Relaxed surfaces of Nb4MoGe3 (I4/mcm)

Miller indices refer to the conventional cell with roughly a = 10.2 Å, c = 5.1 Å. A slab's termination, or an adsorbate's site, needn't be the most stable one. Unless it was free, the lattice is the bulk crystal's, which may come from another functional.

A (110) slab (12 Ge, 4 Mo and 16 Nb atoms), relaxed in RPBE with the first 16 atoms held:
32
Lattice="5.1521 0 0 2.576 7.2145 0 0 0 28.1451" pbc="T T F"
Ge 2.576 1.245 10.997
Mo 1.288 3.607 10.997
Mo 3.864 3.607 10.997
Ge 2.576 5.97 10.997
Nb 5.152 1.064 12.429
Nb 5.152 6.151 12.429
Ge 5.152 3.607 13.36
Nb 2.576 2.175 13.541
Nb 2.576 5.039 13.541
Ge 1.288 0 14.605
Ge 3.864 0 14.605
Nb 5.152 2.175 15.669
Nb 5.152 5.039 15.669
Ge 2.576 3.607 15.849
Nb 2.576 1.064 16.78
Nb 2.576 6.151 16.78
Ge 1.288 0 7.376
Ge 3.864 0 7.376
Nb 2.576 2.137 8.526
Ge 5.152 3.607 8.5
Nb 2.576 5.077 8.526
Nb 5.152 1.087 9.575
Nb 5.152 6.128 9.575
Ge 5.152 1.249 18.202
Mo 1.314 3.607 18.217
Mo 3.838 3.607 18.217
Ge 5.152 5.965 18.202
Nb 2.576 1.121 19.577
Nb 2.576 6.094 19.577
Nb 5.152 2.283 20.596
Nb 5.152 4.932 20.596
Ge 2.576 3.607 20.761

A (110) slab with CO added as an adsorbate (1 C, 12 Ge, 4 Mo, 16 Nb and 1 O atoms), relaxed in RPBE with the first 23 atoms held:
34
Lattice="5.1521 0 0 2.576 7.2145 0 0 0 28.1451" pbc="T T F"
Ge 1.288 0 6.126
Ge 3.864 0 6.126
Nb 2.576 2.137 7.276
Ge 5.152 3.607 7.25
Nb 2.576 5.077 7.276
Nb 5.152 1.087 8.325
Nb 5.152 6.128 8.325
Ge 2.576 1.245 9.747
Mo 1.288 3.607 9.747
Mo 3.864 3.607 9.747
Ge 2.576 5.97 9.747
Nb 5.152 1.064 11.179
Nb 5.152 6.151 11.179
Ge 5.152 3.607 12.11
Nb 2.576 2.175 12.291
Nb 2.576 5.039 12.291
Ge 1.288 0 13.355
Ge 3.864 0 13.355
Nb 5.152 2.175 14.419
Nb 5.152 5.039 14.419
Ge 2.576 3.607 14.599
Nb 2.576 1.064 15.53
Nb 2.576 6.151 15.53
Ge 5.13 1.256 16.925
Ge 5.15 5.961 16.914
Mo 1.298 3.606 17.003
Mo 3.836 3.634 17.016
Nb 2.526 1.043 18.39
Nb 2.646 6.124 18.407
Nb 5.027 1.985 19.432
Nb 5.213 5.112 19.389
Ge 2.539 3.585 19.522
C 6.312 7.148 19.815
O 4.852 0.159 20.542

A (110) slab with CO added as an adsorbate (1 C, 12 Ge, 4 Mo, 16 Nb and 1 O atoms), relaxed in RPBE with the first 23 atoms held:
34
Lattice="5.1521 0 0 2.576 7.2145 0 0 0 28.1451" pbc="T T F"
Ge 1.288 0 6.126
Ge 3.864 0 6.126
Nb 2.576 2.137 7.276
Ge 5.152 3.607 7.25
Nb 2.576 5.077 7.276
Nb 5.152 1.087 8.325
Nb 5.152 6.128 8.325
Ge 2.576 1.245 9.747
Mo 1.288 3.607 9.747
Mo 3.864 3.607 9.747
Ge 2.576 5.97 9.747
Nb 5.152 1.064 11.179
Nb 5.152 6.151 11.179
Ge 5.152 3.607 12.11
Nb 2.576 2.175 12.291
Nb 2.576 5.039 12.291
Ge 1.288 0 13.355
Ge 3.864 0 13.355
Nb 5.152 2.175 14.419
Nb 5.152 5.039 14.419
Ge 2.576 3.607 14.599
Nb 2.576 1.064 15.53
Nb 2.576 6.151 15.53
Ge 5.148 1.244 16.916
Ge 5.154 5.97 16.924
Mo 1.313 3.611 16.98
Mo 3.864 3.617 16.968
Nb 2.621 1.07 18.337
Nb 2.558 6.173 18.536
Nb 5.284 5.006 19.339
Nb 5.168 2.075 19.393
Ge 2.567 3.564 19.483
C 0.951 0.412 20.012
O 4.08 6.474 20.316
